Relaxed surfaces of BiCo2O6 (P-31m)

Miller indices refer to the conventional cell with roughly a = 4.9 Å, c = 4.6 Å. A slab's termination, or an adsorbate's site, needn't be the most stable one. Unless it was free, the lattice is the bulk crystal's, which may come from another functional.

A (10-11) slab with H added as an adsorbate (3 Bi, 6 Co, 1 H and 18 O atoms, net moment 6.7 μB), relaxed in RPBE with the first 16 atoms held:
28
Lattice="4.9758 0 0 2.4879 6.5002 0 0 0 23.0638" pbc="T T F"
O 3.991 5.653 6
O 5.534 1.658 6.054
Co 0.082 0.106 6.6
O 6.531 5.031 6.631
Bi 2.371 2.869 7.18
O 3.389 0.736 7.281
Co 4.989 5.635 7.507
O 4.376 3.863 7.945
O 0.955 0.02 8.153
O 1.536 2.784 9.181
O 5.623 5.421 9.285
Co 4.953 3.742 9.706
O 4.021 2.125 10.011
Bi 0 0 10.282
O 3.443 4.375 10.553
Co 2.51 2.758 10.858
O 1.861 1.075 11.291
O 5.931 3.725 11.38
O 4.025 0.001 12.453
O 3.1 2.655 12.648
Co 2.475 0.894 13.021
Bi 5.056 3.596 13.341
O 4.095 5.757 13.347
O 0.923 1.481 13.908
Co 2.476 6.365 13.981
O 3.449 0.873 14.727
O 1.97 4.903 14.666
H 2.961 0.281 15.329

A (10-11) slab with O2H added as an adsorbate (3 Bi, 6 Co, 1 H and 20 O atoms, net moment 6.9 μB), relaxed in RPBE with the first 16 atoms held:
30
Lattice="4.9758 0 0 2.4879 6.5002 0 0 0 23.0638" pbc="T T F"
O 3.991 5.653 6
O 5.534 1.658 6.054
Co 0.082 0.106 6.6
O 6.531 5.031 6.631
Bi 2.371 2.869 7.18
O 3.389 0.736 7.281
Co 4.989 5.635 7.507
O 4.376 3.863 7.945
O 0.955 0.02 8.153
O 1.536 2.784 9.181
O 5.623 5.421 9.285
Co 4.953 3.742 9.706
O 4.021 2.125 10.011
Bi 0 0 10.282
O 3.443 4.375 10.553
Co 2.51 2.758 10.858
O 1.866 1.078 11.309
O 5.925 3.724 11.37
O 6.522 6.432 12.545
O 3.137 2.677 12.624
Co 2.527 0.907 13.091
Bi 4.964 3.649 13.319
O 4.075 5.857 13.424
O 0.998 1.631 13.92
Co 4.975 0.123 14.058
O 3.504 0.95 14.641
O 2.032 4.93 14.849
O 2.414 4.987 16.154
O 3.809 4.359 16.314
H 4.325 5.169 16.507

A (10-11) slab with O2H added as an adsorbate (3 Bi, 6 Co, 1 H and 20 O atoms, net moment 6.4 μB), relaxed in RPBE with the first 16 atoms held:
30
Lattice="4.9758 0 0 2.4879 6.5002 0 0 0 23.0638" pbc="T T F"
O 3.991 5.653 6
O 5.534 1.658 6.054
Co 0.082 0.106 6.6
O 6.531 5.031 6.631
Bi 2.371 2.869 7.18
O 3.389 0.736 7.281
Co 4.989 5.635 7.507
O 4.376 3.863 7.945
O 0.955 0.02 8.153
O 1.536 2.784 9.181
O 5.623 5.421 9.285
Co 4.953 3.742 9.706
O 4.021 2.125 10.011
Bi 0 0 10.282
O 3.443 4.375 10.553
Co 2.51 2.758 10.858
O 1.869 1.054 11.249
O 5.936 3.722 11.363
O 6.466 6.473 12.467
O 3.073 2.614 12.625
Co 2.456 0.904 13.017
O 4.052 5.747 13.298
Bi 5.139 3.708 13.387
O 0.88 1.46 13.847
Co 2.458 6.363 13.963
O 1.912 4.759 14.534
O 3.343 0.737 14.764
O 3.805 2.03 15.448
H 2.464 3.373 15.545
O 2.727 2.601 16.135

A (10-11) slab (3 Bi, 6 Co and 18 O atoms, net moment 7.5 μB), relaxed in RPBE with the first 16 atoms held:
27
Lattice="4.9758 0 0 2.4879 6.5002 0 0 0 23.0638" pbc="T T F"
O 3.991 5.653 6
O 5.534 1.658 6.054
Co 0.082 0.106 6.6
O 6.531 5.031 6.631
Bi 2.371 2.869 7.18
O 3.389 0.736 7.281
Co 4.989 5.635 7.507
O 4.376 3.863 7.945
O 0.955 0.02 8.153
O 1.536 2.784 9.181
O 5.623 5.421 9.285
Co 4.953 3.742 9.706
O 4.021 2.125 10.011
Bi 0 0 10.282
O 3.443 4.375 10.553
Co 2.51 2.758 10.858
O 1.84 1.081 11.281
O 5.928 3.717 11.383
O 6.511 6.48 12.413
O 3.091 2.64 12.621
Co 2.476 0.865 13.059
O 4.074 5.768 13.284
Bi 5.085 3.623 13.38
O 0.933 1.472 13.932
Co 7.385 6.397 13.968
O 1.932 4.854 14.525
O 3.471 0.854 14.566
